Relaxed point defects in CaGaN (P4/nmm)

Each is one defect in a periodic cell, named by the atoms that it adds and removes. Nearby atoms may have rearranged, and its site needn't be the most stable one. Unless it was free, the lattice is the bulk crystal's, which may come from another functional.

One N vacancy (Ca16Ga16N15), relaxed in r2SCAN:
47
Lattice="-7.1237 -7.1237 0 7.1237 -7.1237 0 0 7.1237 7.5035" pbc="T T T"
Ga -2.671 -9.795 0.608
Ga 0.89 -9.837 0.626
Ga -2.714 -6.233 0.626
Ga 0.89 -6.233 0.63
Ga 4.495 -6.233 0.626
Ga -2.671 -2.671 0.608
Ga 0.89 -2.629 0.626
Ga -6.233 -6.233 0.739
N 0.89 -9.84 2.477
N -2.716 -6.233 2.477
N 0.89 -6.233 2.477
N 4.497 -6.233 2.477
N -2.671 -2.671 2.473
N 4.452 -2.671 2.473
N 0.89 -2.627 2.477
Ca -0.883 -8.007 2.644
Ca 2.664 -8.007 2.644
Ca -0.883 -4.46 2.644
Ca 2.664 -4.46 2.644
Ca -4.366 -4.366 2.654
Ca 6.147 -4.366 2.654
Ca -0.976 -0.976 2.654
Ca 2.757 -0.976 2.654
Ca -2.672 -6.233 4.886
Ca 0.89 -6.233 4.877
Ca -6.233 -2.672 4.886
Ca -2.671 -2.671 4.92
Ca 0.89 -2.671 4.886
Ca 4.452 -2.671 4.92
Ca -2.671 0.89 4.886
N -0.893 -8.017 5.045
N -0.893 -4.45 5.045
N 2.674 -4.45 5.045
N -4.45 -0.893 5.045
N -4.466 -4.466 5.051
N -0.877 -0.877 5.051
N 2.658 -0.877 5.051
Ca 0.89 0.89 5.06
N -0.877 2.658 5.051
Ga -0.854 -4.489 6.894
Ga 2.634 -4.489 6.894
Ga -4.489 -0.854 6.894
Ga -0.905 -0.905 6.91
Ga 2.686 -0.905 6.91
Ga 6.27 -0.854 6.894
Ga -0.905 2.686 6.91
Ga 2.686 2.686 6.91
